Relaxed surfaces of HgZn3Te4 (I-42m)

Miller indices refer to the conventional cell with roughly a = 6.2 Å, c = 12.4 Å. A slab's termination, or an adsorbate's site, needn't be the most stable one. Unless it was free, the lattice is the bulk crystal's, which may come from another functional.

A (110) slab (3 Hg, 12 Te and 9 Zn atoms), relaxed in r2SCAN+rVV10 with the first 8 atoms held:
24
Lattice="7.5667 0 0 -2.4949 7.1436 0 0 0 25.3236" pbc="T T F"
Te 3.849 2.64 11.51
Zn 3.783 0 11.623
Zn -1.247 3.572 11.623
Te -1.182 6.212 11.735
Zn 0 0 13.813
Te -0.11 2.626 13.813
Hg 2.536 3.572 13.813
Te 2.556 6.381 13.813
Te -1.218 6.237 6.894
Te 3.734 2.722 7.123
Zn 3.433 0.227 7.789
Zn 5.99 3.828 7.789
Zn 2.586 3.536 9.34
Hg -2.381 7.063 9.303
Te 0.058 2.756 9.481
Te 2.489 6.18 9.481
Te -1.152 6.19 15.858
Te 3.883 2.615 16.104
Zn -1.19 3.548 16.071
Zn 1.33 7.097 16.071
Zn 2.194 3.814 17.61
Hg 7.195 0.264 17.653
Te -0.083 2.902 18.359
Te 2.304 6.265 18.359

A (103) slab (6 Hg, 24 Te and 18 Zn atoms), relaxed in r2SCAN+rVV10 with the first 18 atoms held:
48
Lattice="11.5762 0 0 3.3152 11.9381 0 0 0 24.54" pbc="T T F"
Hg 6.603 1.381 10.557
Hg 8.261 7.35 10.557
Te 9.204 2.349 10.997
Te 10.862 8.318 10.997
Zn 10.734 0.234 11.413
Zn 12.392 6.203 11.413
Te 1.644 1.068 11.741
Te 3.302 7.037 11.741
Zn 4.946 5.056 12.27
Zn 6.603 11.025 12.27
Te 7.376 5.906 12.799
Te 9.034 11.875 12.799
Zn 9.076 3.909 13.127
Zn 10.734 9.878 13.127
Te 11.478 4.932 13.543
Te 13.135 10.901 13.543
Hg 1.631 2.762 13.983
Hg 3.288 8.731 13.983
Te 4.214 7.018 7.333
Te 2.763 1.333 7.412
Hg 3.956 11.883 8.068
Te 9.953 11.866 8.053
Te 8.351 5.804 8.181
Zn 5.807 5.439 8.465
Zn 7.482 11.37 8.549
Te 12.442 4.795 9.189
Zn 11.286 10.131 9.251
Zn 9.96 4.223 9.366
Zn 4.143 8.219 9.524
Te 13.899 10.343 9.461
Zn 2.37 2.736 9.734
Te 4.888 3.57 10.112
Te 6.493 9.554 10.098
Te 4.229 3.767 14.433
Te 5.946 9.677 14.424
Zn 5.938 1.736 14.815
Zn 7.311 7.349 15.014
Te 9.949 8.233 15.078
Zn 10.091 0.959 15.165
Zn 12.097 6.699 15.294
Te 8.287 2.74 15.366
Zn 5.926 11.778 15.936
Zn 4.519 5.786 16.106
Te 0.714 1.494 16.369
Hg 9.26 10.387 16.45
Te 2.571 7.479 16.466
Te 4.808 0.723 17.089
Te 6.682 6.366 17.23
